Relaxed structures from a DFT study of N on O's site in amorphous In-Ga-Zn oxide (In:Ga:Zn = 5:1:3)

They can include metastable forms and reference structures, such as a clean host or a free molecule. Learned potentials proposed many of the starting structures, and made any amorphous part.

A periodic cell (Ga8In40NO95Zn24, charge -1), relaxed in HSE06:
168
Lattice="12.8931 0 0 0 12.8931 0 0 0 12.8931" pbc="T T T"
In 1.075 10.562 0.036
O 3.876 4.048 0.056
In 9.744 8.441 0.059
In 5.698 10.237 0.164
In 6.378 6.827 0.309
O 11.494 1.443 0.43
Zn 2.737 5.615 0.475
O 1.406 2.598 0.586
Zn 0.215 4.143 0.728
O 4.275 6.894 0.739
O 4.727 11.982 0.657
O 8.888 12.559 0.653
O 1.94 12.293 0.859
O 6.05 1.937 1.02
O 8.229 7.256 1.137
O 0.141 9.167 1.11
Zn 7.985 1.396 1.24
O 6.957 4.814 1.245
O 9.386 2.817 1.303
In 3.311 2.401 1.36
In 9.133 4.974 1.368
O 1.052 5.751 1.386
O 7.226 10.154 1.542
O 4.572 9.556 1.848
Zn 0.88 7.576 1.856
O 9.946 9.389 2.029
O 10.525 6.368 2.062
In 8.817 11.282 2.294
Ga 4.201 7.818 2.397
In 3.629 11.887 2.366
In 11.091 1.857 2.473
O 12.165 3.783 2.499
Zn 11.813 9.516 2.57
O 3.826 1.021 2.801
O 2.637 3.653 2.918
O 2.468 7.827 2.951
O 7.405 0.927 3.081
Zn 5.632 1.596 3.053
O 5.398 6.587 3.131
In 9.082 7.598 3.136
O 0.092 1.199 3.271
In 6.62 4.959 3.305
O 10.012 12.825 3.307
In 11.988 5.742 3.373
In 6.191 9.848 3.376
O 8.629 5.283 3.507
O 12.495 7.799 3.474
In 0.863 3.132 3.741
O 2.288 11.2 3.839
O 5.485 3.383 3.958
O 5.146 11.632 3.977
O 12.04 10.724 4.134
Zn 3.748 4.307 4.234
O 7.96 10.848 4.168
Ga 8.655 1.345 4.304
O 10.164 2.42 4.28
O 7.34 8.174 4.312
O 4.606 8.739 4.305
Zn 2.75 9.368 4.286
In 0.533 12.404 4.385
O 0.859 5.315 4.571
Zn 2.053 6.794 4.572
Ga 5.429 7.19 4.99
O 10.095 8.141 4.971
In 9.373 4.182 5.146
In 10.324 11.867 5.162
O 11.173 5.174 5.256
O 3.766 6.068 5.26
In 12.213 8.724 5.333
Zn 6.721 12.111 5.328
O 7.818 2.83 5.455
O 6.508 5.565 5.469
O 1.502 8.453 5.507
In 3.676 12.04 5.47
O 8.422 0.209 5.736
O 2.007 0.308 5.698
In 8.349 9.347 5.806
O 0.745 2.976 5.861
O 12.003 0.024 5.983
O 3.727 3.502 6.109
In 5.931 3.551 6.126
O 5.198 0.254 6.299
Zn 10.158 6.759 6.4
Zn 2.445 2.047 6.45
In 0.129 5.202 6.569
O 3.624 10.259 6.581
In 12.069 2.017 6.739
O 6.718 10.615 6.741
N 9.616 10.737 6.727
O 5.659 7.874 6.76
Ga 3.563 5.213 6.918
O 12.614 10 6.925
O 9.026 5.233 7.005
O 12.02 7.093 6.997
Zn 8.244 1.625 7.083
Ga 5.244 9.617 7.244
In 7.16 6.412 7.314
In 1.749 9.492 7.273
O 10.143 2.253 7.424
O 8.627 7.956 7.474
O 1.978 5.714 7.611
Zn 12.677 11.96 7.637
O 6.34 2.315 7.755
O 5.211 5.066 7.761
Zn 10.903 10.084 7.926
Zn 8.335 11.637 7.9
Ga 4.989 1.002 7.951
O 12.206 4.012 8.111
O 3.217 1.493 8.19
O 1.49 11.335 8.418
O 12.791 1.097 8.492
In 10.032 4.049 8.576
O 8.485 0.57 8.775
Zn 11.628 7.265 8.886
O 2.223 8.464 8.973
O 5.093 9.782 9.113
O 11.331 11.703 9.135
In 1.816 0.382 9.237
In 10.583 0.764 9.283
O 6.911 6.793 9.356
O 10.777 8.915 9.429
O 5.733 0.341 9.476
O 8.089 3.961 9.476
In 8.696 8.668 9.471
O 7.984 10.637 9.64
In 2.088 6.381 9.694
In 7.088 2.047 9.807
In 5.417 5.147 9.819
O 10.348 5.826 9.756
Zn 5.983 11.362 9.802
In 0.105 3.335 10.018
Zn 5.481 8.11 9.986
O 2.039 4.263 10.107
O 0.025 6.629 10.138
In 2.341 10.147 10.122
O 10.868 2.702 10.178
O 4.111 6.689 10.229
O 2.939 12.074 10.479
O 5.228 3.212 10.55
In 8.367 5.703 10.69
Zn 11.552 10.492 10.696
O 1.271 1.692 10.835
O 0.381 9.569 11.094
O 9.874 0.398 11.224
In 3.148 2.926 11.188
O 8.629 7.727 11.298
Ga 11.254 5.663 11.427
In 8.541 11.707 11.459
Ga 0.244 7.788 11.615
O 6.506 5.422 11.651
O 6.499 11.78 11.71
O 7.712 2.247 11.81
O 12.371 4.286 11.826
O 1.926 7.071 11.926
O 5.686 8.484 11.946
O 10.057 10.36 12.031
In 9.892 2.514 12.072
Zn 3.625 8.034 12.131
O 2.982 9.887 12.128
O 9.658 4.814 12.197
O 12.549 11.977 12.235
O 11.466 7.306 12.287
Zn 3.298 12.382 12.268
O 3.862 1.377 12.353
Zn 5.708 0.518 12.616
In 6.082 3.567 12.614
In 0.585 0.895 12.768
Zn 10.783 12.504 12.838

A periodic cell (Ga8In40O96Zn24), relaxed in r2SCAN:
168
Lattice="12.8931 0 0 0 12.8931 0 0 0 12.8931" pbc="T T T"
O 3.866 4.069 0.061
In 9.768 8.437 0.061
In 5.653 10.244 0.142
In 6.376 6.837 0.321
O 11.481 1.424 0.409
Zn 2.711 5.607 0.515
O 1.437 2.6 0.554
O 8.857 12.58 0.618
Zn 0.225 4.128 0.699
O 4.252 6.904 0.726
O 4.741 12.023 0.653
O 1.958 12.294 0.819
O 6.018 1.95 1.082
O 0.133 9.192 1.082
O 6.96 4.814 1.232
O 8.23 7.261 1.154
Zn 7.953 1.385 1.279
O 9.361 2.794 1.339
In 3.349 2.374 1.367
In 9.143 4.971 1.366
O 1.008 5.751 1.428
O 7.197 10.181 1.553
Zn 0.878 7.604 1.808
O 4.522 9.6 1.851
O 10.541 6.389 2.028
O 9.948 9.398 2.014
In 8.83 11.284 2.247
In 3.617 11.848 2.342
Ga 4.177 7.835 2.377
In 11.083 1.841 2.466
O 12.163 3.758 2.46
Zn 11.813 9.533 2.542
O 3.794 0.985 2.863
O 2.652 3.676 2.877
O 2.443 7.842 2.939
O 7.382 0.882 3.14
Zn 5.606 1.561 3.103
O 5.383 6.597 3.105
In 9.094 7.598 3.131
O 0.101 1.175 3.243
In 6.61 4.954 3.288
In 12.042 5.743 3.298
O 9.993 12.875 3.252
O 12.483 7.824 3.441
In 6.191 9.845 3.369
O 8.632 5.3 3.5
In 0.879 3.114 3.705
O 2.279 11.204 3.851
O 5.463 3.376 3.954
O 5.205 11.629 3.988
O 11.959 10.723 4.128
Zn 3.729 4.332 4.222
O 8.142 10.834 4.223
Ga 8.676 1.359 4.316
O 7.303 8.177 4.28
O 4.589 8.748 4.301
Zn 2.743 9.374 4.29
O 10.229 2.402 4.355
In 0.494 12.391 4.397
O 0.883 5.31 4.541
Zn 2.058 6.8 4.557
Ga 5.428 7.197 4.971
O 10.056 8.205 4.993
In 9.386 4.194 5.135
In 10.246 11.829 5.089
O 11.171 5.237 5.211
O 3.77 6.086 5.256
In 12.205 8.703 5.314
Zn 6.734 12.156 5.269
O 7.823 2.815 5.433
In 3.662 12.082 5.441
O 6.509 5.574 5.45
O 1.488 8.46 5.498
O 8.473 0.173 5.757
O 1.945 0.292 5.751
O 0.715 2.972 5.829
In 8.288 9.303 5.812
O 11.9 12.877 5.969
O 3.697 3.511 6.098
In 5.916 3.553 6.104
O 5.217 0.287 6.253
Zn 2.398 2.065 6.446
Zn 10.161 6.766 6.387
In 0.117 5.205 6.535
O 3.621 10.294 6.575
In 11.998 2.014 6.658
O 5.709 7.926 6.734
O 6.757 10.647 6.749
O 9.579 10.741 6.772
Ga 3.547 5.22 6.913
O 12.545 10.038 6.889
O 9.023 5.245 6.995
O 12.016 7.12 6.985
Zn 8.217 1.631 7.086
Ga 5.233 9.648 7.238
In 7.157 6.406 7.314
In 1.713 9.513 7.261
O 10.096 2.241 7.438
O 8.649 7.982 7.454
O 1.956 5.729 7.584
Zn 12.665 11.996 7.624
O 6.339 2.327 7.74
O 5.21 5.1 7.752
Ga 4.976 1.019 7.917
Zn 8.169 11.654 7.919
Zn 10.915 10.081 7.965
O 12.17 4.016 8.069
O 3.208 1.507 8.157
O 12.773 1.104 8.44
O 1.452 11.32 8.431
In 10.011 4.058 8.576
O 8.451 0.536 8.759
Zn 11.603 7.266 8.873
O 2.226 8.447 8.934
O 5.026 9.803 9.114
O 11.287 11.694 9.104
In 1.823 0.373 9.215
In 10.567 0.779 9.251
O 5.712 0.346 9.442
O 6.933 6.853 9.355
O 10.744 8.909 9.438
O 8.046 3.974 9.471
In 8.653 8.63 9.496
O 7.939 10.611 9.615
In 2.074 6.376 9.672
In 7.05 2.054 9.812
In 5.404 5.155 9.82
O 10.33 5.841 9.752
Zn 5.891 11.383 9.827
In 0.096 3.317 9.966
Zn 5.49 8.133 9.979
O 2.037 4.255 10.052
O 0.005 6.621 10.116
In 2.452 10.131 10.08
O 10.85 2.716 10.168
O 4.104 6.722 10.239
O 3.039 12.079 10.427
O 5.209 3.209 10.54
In 8.363 5.693 10.718
Zn 11.585 10.524 10.702
O 1.269 1.674 10.811
O 0.412 9.564 11.049
O 9.872 0.402 11.199
In 3.118 2.938 11.198
O 8.618 7.715 11.342
Ga 11.275 5.651 11.409
In 8.527 11.708 11.416
O 6.485 5.43 11.646
Ga 0.242 7.792 11.59
O 6.478 11.795 11.69
O 7.668 2.214 11.832
O 12.402 4.276 11.802
O 1.905 7.043 11.937
O 5.704 8.486 11.931
O 10.072 10.385 12.028
In 9.877 2.488 12.08
Zn 3.628 7.981 12.07
O 3.049 9.869 12.104
O 9.676 4.782 12.196
O 12.548 11.966 12.173
Zn 3.327 12.412 12.231
O 3.898 1.393 12.346
O 11.476 7.297 12.279
Zn 5.755 0.543 12.624
In 6.052 3.568 12.623
In 0.58 0.891 12.752
Zn 10.775 12.478 12.808
In 1.108 10.557 12.872
